Relaxed point defects in Ti2TaC2 (C2/c)

Each is one defect in a periodic cell, named by the atoms that it adds and removes. Nearby atoms may have rearranged, and its site needn't be the most stable one. Unless it was free, the lattice is the bulk crystal's, which may come from another functional.

One interstitial C atom (C29Ta14Ti28), relaxed in r2SCAN with the lattice free:
71
Lattice="-0.0063 -9.2517 -0.0009 -6.2669 4.6211 -5.0565 -0.1673 -0.0016 -15.172" pbc="T T T"
C -5.944 0.783 -17.7
C -5.964 3.832 -17.693
Ti -5.052 -0.647 -16.451
Ti -2.371 -5.327 -16.4
Ta -5.059 -3.991 -16.446
Ti -2.405 -2.334 -16.448
Ta -2.366 0.699 -16.395
Ti -5.08 2.287 -16.433
C -1.501 -6.942 -15.179
C -4.17 -5.418 -15.18
C -1.512 -3.844 -15.174
C -1.484 -0.788 -15.183
C -4.186 0.774 -15.166
Ti -0.632 -8.557 -13.959
Ti -3.196 -6.93 -13.965
Ta -0.63 -5.331 -13.962
Ti -3.277 -3.971 -13.91
Ti -5.926 -2.301 -13.917
Ti -0.591 -2.299 -13.91
Ta -3.272 -0.671 -13.91
Ti -5.929 0.633 -13.907
Ta -5.928 3.975 -13.904
C -5.014 -3.847 -12.653
C -2.384 -5.418 -12.637
C -5.035 -0.794 -12.64
C -2.359 0.778 -12.65
Ti -1.455 -6.965 -11.365
Ti -4.135 -5.279 -11.381
Ta -1.457 -4.001 -11.403
Ti -4.115 -2.339 -11.386
Ti -1.455 -0.639 -11.396
Ta -4.129 0.638 -11.383
C -0.568 -8.468 -10.117
C -0.543 -5.419 -10.136
C -3.223 -3.847 -10.124
C -3.2 -0.791 -10.137
C -5.895 0.781 -10.105
C -5.872 3.837 -10.118
Ta -2.314 -5.274 -8.857
Ti -4.966 -3.982 -8.862
Ti -2.3 -2.297 -8.872
Ta -4.966 -0.648 -8.859
Ti -2.312 0.641 -8.856
Ti -4.98 2.329 -8.856
C -4.088 -5.414 -7.59
C -1.402 -3.838 -7.602
C -1.427 -0.793 -7.584
C -4.061 0.784 -7.602
Ta -0.521 -8.609 -6.329
Ti -0.517 -5.272 -6.33
Ta -3.167 -3.985 -6.338
Ti -5.906 -2.332 -6.278
Ti -0.529 -2.334 -6.314
Ti -3.167 -0.643 -6.335
Ta -5.823 0.661 -6.332
Ti -3.169 2.292 -6.325
Ti -5.818 3.961 -6.332
C -2.267 -5.414 -5.07
C -4.932 -3.843 -5.063
C -4.909 -0.783 -5.076
C -2.286 0.789 -5.05
Ti -1.38 -6.917 -3.822
Ta -4.042 -5.271 -3.797
Ti -1.374 -3.992 -3.789
Ti -4.015 -2.297 -3.809
Ta -1.372 -0.63 -3.783
Ti -4.044 0.637 -3.791
C -0.451 -8.464 -2.549
C -0.47 -5.408 -2.536
C -3.132 -3.841 -2.549
C -3.152 -0.793 -2.542
